Relaxed structures: Pnma BaI2(100) on Pnma MoO3(100)

1 cell of BaI2(100) on 4 of MoO3(100), with [010] along [011]; the film is strained by +3.8% and −2.0% in the plane and −0.7% along its normal. The learned potential PET-MAD placed the film on the substrate, for up to three pairs of terminations. DFT then relaxed up to 6 Å on each side of the interface, with the rest of the substrate held and the rest of the film rigid, and the same atoms of each slab alone.

The interface (10 Ba, 20 I, 24 Mo and 72 O atoms), relaxed in r2SCAN+rVV10:
126
Lattice="3.6869 3.9015 0 -7.3737 7.8029 0 0 0 56" pbc="T T F"
O -2.768 4.014 6.597
O 0.919 4.014 6.597
O -6.455 7.915 6.597
O -2.768 7.915 6.597
Mo -2.767 4.184 8.253
Mo 0.919 4.184 8.253
Mo -6.454 8.085 8.253
Mo -2.767 8.085 8.253
O 0.918 2.015 8.47
O -2.769 5.917 8.47
O 0.918 5.917 8.47
O -2.769 9.818 8.47
O -0.925 3.886 8.794
O 2.762 3.886 8.794
O -4.612 7.787 8.794
O -0.925 7.787 8.794
O -2.769 3.903 10.631
O 0.917 3.903 10.631
O -6.456 7.804 10.631
O -2.769 7.804 10.631
O -0.927 1.88 10.931
O -4.614 5.781 10.931
O -0.927 5.781 10.931
O -4.614 9.682 10.931
Mo -0.923 3.609 11.159
Mo 2.764 3.609 11.159
Mo -4.61 7.511 11.159
Mo -0.923 7.511 11.159
O -0.922 3.767 12.823
O 2.765 3.767 12.823
O -4.609 7.669 12.823
O -0.922 7.669 12.823
O 0.922 1.817 13.418
O -2.765 5.718 13.418
O 0.922 5.718 13.418
O -2.765 9.62 13.418
Mo 0.922 1.651 15.084
Mo -2.765 5.553 15.084
Mo 0.922 5.553 15.084
Mo -2.765 9.454 15.084
O -2.765 3.819 15.307
O 0.922 3.819 15.307
O -6.452 7.721 15.307
O -2.765 7.721 15.307
O -0.922 1.95 15.615
O -4.609 5.852 15.615
O -0.922 5.852 15.615
O -4.609 9.753 15.615
O 0.922 1.951 17.435
O -2.765 5.853 17.435
O 0.922 5.852 17.435
O -2.765 9.754 17.435
O -0.922 3.984 17.743
O 2.765 3.984 17.743
O -4.609 7.885 17.743
O -0.922 7.885 17.743
Mo -0.922 2.25 17.966
Mo -4.609 6.152 17.966
Mo -0.922 6.152 17.966
Mo -4.609 10.053 17.966
O -0.922 2.085 19.632
O -4.609 5.986 19.632
O -0.922 5.986 19.632
O -4.609 9.888 19.632
O -2.765 4.035 20.227
O 0.922 4.035 20.227
O -6.452 7.937 20.227
O -2.765 7.937 20.227
Mo -2.761 4.197 21.889
Mo 0.912 4.198 21.888
Mo -6.46 8.105 21.889
Mo -2.758 8.102 21.887
O 0.91 2.032 22.117
O -2.766 5.926 22.114
O 0.917 5.927 22.12
O -2.764 9.832 22.111
O -0.923 3.902 22.445
O 2.752 3.907 22.427
O -4.609 7.817 22.408
O -0.915 7.798 22.414
O -6.468 7.814 24.214
O -2.763 7.775 24.231
O -2.761 3.918 24.261
O 0.901 3.899 24.291
O -4.638 5.749 24.506
O -0.932 1.907 24.627
O -0.914 5.783 24.592
O -4.605 9.673 24.554
Mo -4.619 7.489 24.719
Mo -0.935 3.636 24.835
Mo 2.759 3.6 24.777
Mo -0.922 7.526 24.788
O 2.774 3.771 26.439
O -4.616 7.639 26.378
O -0.886 7.701 26.45
O -0.999 3.815 26.517
I 1.191 1.598 28.321
I -3.181 6.466 28.833
Ba -1.187 3.855 29.646
Ba -2.955 9.987 29.804
I 1.944 4.617 30.7
I -0.846 7.884 31.806
I -5.26 8.428 32.259
I -0.818 3.793 33.233
Ba -3.062 6.278 34.146
Ba 2.471 4.329 34.195
I -2.665 9.644 35.108
I 0.278 6.479 36.146
I 0.965 1.991 36.61
I -3.465 6.627 37.652
Ba -1.225 4.141 38.564
Ba -3.067 9.991 38.613
I 2.064 4.676 39.522
I -0.88 7.839 40.569
I -5.247 8.428 41.027
I -0.818 3.793 42.068
Ba 2.471 4.329 43.03
Ba -3.062 6.278 42.981
I -2.665 9.644 43.943
I 0.317 6.403 45.045
I 0.973 1.98 45.566
I -3.555 6.631 46.491
Ba -3.107 9.901 47.326
Ba -1.216 4.195 47.613
I 2.222 4.529 48.784
I -0.722 7.566 49.125

The strained slab of Pnma BaI2(100) alone (10 Ba and 20 I atoms), relaxed in r2SCAN+rVV10:
30
Lattice="3.6869 3.9015 0 -7.3737 7.8029 0 0 0 34.56" pbc="T T F"
I 1.009 1.77 6.765
I -3.408 6.526 7.131
Ba -3.154 10.108 8.244
Ba -1.371 4.08 8.521
I 1.857 4.718 9.365
I -0.994 7.88 10.318
I -5.339 8.423 10.835
I -0.931 3.828 11.915
Ba -3.174 6.313 12.827
Ba 2.359 4.364 12.876
I -2.777 9.68 13.789
I 0.166 6.514 14.827
I 0.853 2.026 15.291
I -3.577 6.662 16.334
Ba -1.337 4.176 17.245
Ba -3.179 10.027 17.295
I 1.951 4.711 18.204
I -0.992 7.875 19.25
I -5.36 8.463 19.709
I -0.931 3.828 20.75
Ba 2.359 4.364 21.711
Ba -3.174 6.313 21.662
I -2.777 9.68 22.624
I 0.205 6.438 23.727
I 0.861 2.016 24.248
I -3.668 6.666 25.173
Ba -3.219 9.936 26.007
Ba -1.328 4.23 26.294
I 2.11 4.565 27.466
I -0.835 7.601 27.807

The interface (10 Ba, 20 I, 24 Mo and 72 O atoms), relaxed in r2SCAN+rVV10:
126
Lattice="3.6869 3.9015 0 -7.3737 7.8029 0 0 0 57.6" pbc="T T F"
O -2.768 4.014 7.091
O 0.919 4.014 7.091
O -6.455 7.915 7.091
O -2.768 7.915 7.091
Mo -2.767 4.184 8.748
Mo 0.919 4.184 8.748
Mo -6.454 8.085 8.748
Mo -2.767 8.085 8.748
O 0.918 2.015 8.964
O -2.769 5.917 8.964
O 0.918 5.917 8.964
O -2.769 9.818 8.964
O -0.925 3.886 9.289
O 2.762 3.886 9.289
O -4.612 7.787 9.289
O -0.925 7.787 9.289
O -2.769 3.903 11.126
O 0.917 3.903 11.126
O -6.456 7.804 11.126
O -2.769 7.804 11.126
O -0.927 1.88 11.425
O -4.614 5.781 11.425
O -0.927 5.781 11.425
O -4.614 9.682 11.425
Mo -0.923 3.609 11.653
Mo 2.764 3.609 11.653
Mo -4.61 7.511 11.653
Mo -0.923 7.511 11.653
O -0.922 3.767 13.318
O 2.765 3.767 13.318
O -4.609 7.669 13.318
O -0.922 7.669 13.318
O 0.922 1.817 13.913
O -2.765 5.718 13.913
O 0.922 5.718 13.913
O -2.765 9.62 13.913
Mo 0.922 1.651 15.579
Mo -2.765 5.553 15.579
Mo 0.922 5.553 15.579
Mo -2.765 9.454 15.579
O -2.765 3.819 15.801
O 0.922 3.819 15.801
O -6.452 7.721 15.801
O -2.765 7.721 15.801
O -0.922 1.95 16.109
O -4.609 5.852 16.109
O -0.922 5.852 16.109
O -4.609 9.753 16.109
O 0.922 1.951 17.93
O -2.765 5.853 17.93
O 0.922 5.852 17.93
O -2.765 9.754 17.93
O -0.922 3.984 18.238
O 2.765 3.984 18.238
O -4.609 7.885 18.238
O -0.922 7.885 18.238
Mo -0.922 2.25 18.46
Mo -4.609 6.152 18.46
Mo -0.922 6.152 18.46
Mo -4.609 10.053 18.46
O -0.922 2.085 20.126
O -4.609 5.986 20.126
O -0.922 5.986 20.126
O -4.609 9.888 20.126
O -2.765 4.035 20.721
O 0.922 4.035 20.721
O -6.452 7.937 20.721
O -2.765 7.937 20.721
Mo -2.768 4.2 22.383
Mo 0.921 4.205 22.381
Mo -6.45 8.105 22.382
Mo -2.762 8.1 22.384
O 0.916 2.03 22.602
O -2.776 5.929 22.614
O 0.923 5.935 22.607
O -2.753 9.828 22.611
O -0.925 3.916 22.902
O 2.767 3.894 22.901
O -4.604 7.814 22.923
O -0.922 7.795 22.928
O 0.922 3.901 24.704
O -6.459 7.814 24.716
O -2.764 3.903 24.773
O -2.772 7.801 24.769
O -0.934 1.87 24.961
O -4.619 5.781 25.093
O -0.918 5.758 25.098
O -4.606 9.693 25.072
Mo -0.91 3.591 25.267
Mo 2.763 3.626 25.25
Mo -4.622 7.516 25.283
Mo -0.925 7.5 25.292
O -0.783 3.633 26.931
O 2.734 3.849 26.909
O -4.721 7.725 26.937
O -0.93 7.675 26.951
I -2.67 5.643 28.687
I -2.958 9.735 29.406
Ba -0.559 7.317 30.64
Ba -5.841 8.79 30.849
I -0.698 3.524 31.419
I -3.704 6.732 32.672
I 2.956 3.431 33.189
I 0.045 6.617 34.123
Ba -2.199 9.102 35.035
Ba -0.352 3.252 35.084
I -5.489 8.567 35.997
I -2.546 5.402 37.035
I 1.828 4.815 37.499
I -2.602 9.452 38.542
Ba -0.362 6.966 39.453
Ba -5.89 8.915 39.503
I -0.76 3.599 40.412
I -3.704 6.762 41.458
I 2.989 3.45 41.917
I 0.045 6.617 42.958
Ba -0.352 3.252 43.919
Ba -2.199 9.102 43.87
I -5.489 8.567 44.832
I -2.588 5.402 45.71
I 1.847 4.755 46.306
I -2.543 9.412 47.541
Ba -0.298 6.867 47.965
Ba 1.277 1.481 48.406
I -1.185 3.979 49.55
I 2.919 3.649 50.447

The strained slab of Pnma BaI2(100) alone (10 Ba and 20 I atoms), relaxed in r2SCAN+rVV10:
30
Lattice="3.6869 3.9015 0 -7.3737 7.8029 0 0 0 35.84" pbc="T T F"
I -2.571 5.615 6.951
I -2.994 9.847 7.859
Ba -0.557 7.379 8.992
Ba -5.82 8.85 9.411
I -0.701 3.565 9.88
I -3.677 6.738 11.101
I 2.951 3.486 11.685
I 0.049 6.647 12.569
Ba -0.348 3.282 13.531
Ba -2.194 9.132 13.482
I -5.485 8.597 14.444
I -2.541 5.431 15.482
I 1.832 4.845 15.946
I -2.598 9.481 16.988
Ba -0.357 6.995 17.9
Ba -5.886 8.944 17.949
I -0.755 3.629 18.858
I -3.699 6.792 19.905
I 2.994 3.479 20.363
I 0.049 6.647 21.404
Ba -2.194 9.132 22.317
Ba -0.348 3.282 22.366
I -5.485 8.597 23.279
I -2.583 5.432 24.157
I 1.852 4.785 24.753
I -2.538 9.441 25.988
Ba -0.294 6.897 26.411
Ba 1.281 1.511 26.853
I -1.181 4.009 27.997
I 2.924 3.678 28.893
